Relaxed crystal structures

Au8Ga (Immm), relaxed in r2SCAN:
{"group": "Immm", "cell": {"a": 4.083, "b": 8.696, "c": 8.794}, "sites": [["Au", "4g", 0, 0.3302, 0], ["Au", "4i", 0, 0, 0.3311], ["Au", "8l", 0, 0.3367, 0.3369], ["Ga", "2a", 0, 0, 0]]}

La2Au12Ga7 (P-3), relaxed in r2SCAN:
{"group": "P-3", "cell": {"a": 10.339, "c": 4.362}, "sites": [["La", "2d", "1/3", "2/3", 0.2592], ["Au", "6g", 0.071, 0.4479, 0.7402], ["Au", "6g", 0.1275, 0.2588, 0.2873], ["Ga", "1a", 0, 0, 0], ["Ga", "6g", 0.1053, 0.7088, 0.7799]]}

La2Au12Ga7 (P-6), relaxed in r2SCAN:
{"group": "P-6", "cell": {"a": 10.332, "c": 4.325}, "sites": [["La", "1c", "1/3", "2/3", 0], ["La", "1f", "2/3", "1/3", 0.5], ["Au", "3k", 0.0765, 0.4384, 0.5], ["Au", "3j", 0.9342, 0.5249, 0], ["Au", "3j", 0.1478, 0.2896, 0], ["Au", "3k", 0.8902, 0.788, 0.5], ["Ga", "3k", 0.0845, 0.69, 0.5], ["Ga", "3j", 0.874, 0.2512, 0], ["Ga", "1a", 0, 0, 0]]}

LaAu6Ga4 (P-6m2), relaxed in r2SCAN:
{"group": "P-6m2", "cell": {"a": 7.422, "c": 4.309}, "sites": [["La", "1a", 0, 0, 0], ["Au", "3j", 0.5359, 0.4641, 0], ["Au", "3k", 0.1972, 0.8028, 0.5], ["Ga", "1c", "1/3", "2/3", 0], ["Ga", "3k", 0.7998, 0.2002, 0.5]]}

BaAu3Ga2 (Cmcm), relaxed in r2SCAN:
{"group": "Cmcm", "cell": {"a": 10.988, "b": 8.527, "c": 5.643}, "sites": [["Ba", "4c", 0, 0.1757, 0.25], ["Au", "4c", 0, 0.5814, 0.25], ["Au", "8g", 0.1919, 0.7961, 0.25], ["Ga", "8e", 0.3041, 0, 0]]}

BaAu3Ga2 (Pnma), relaxed in r2SCAN:
{"group": "Pnma", "cell": {"a": 13.399, "b": 5.662, "c": 6.972}, "sites": [["Ba", "4c", 0.4126, 0.25, 0.8594], ["Au", "4c", 0.209, 0.25, 0.171], ["Au", "4c", 0.1959, 0.25, 0.5725], ["Au", "4c", 0.0035, 0.25, 0.0988], ["Ga", "8d", 0.3456, 0.0001, 0.3696]]}

NaAu6Ga4 (P-6m2), relaxed in r2SCAN:
{"group": "P-6m2", "cell": {"a": 7.503, "c": 4.159}, "sites": [["Na", "1a", 0, 0, 0], ["Au", "3j", 0.5379, 0.4621, 0], ["Au", "3k", 0.1983, 0.8017, 0.5], ["Ga", "1c", "1/3", "2/3", 0], ["Ga", "3k", 0.812, 0.188, 0.5]]}
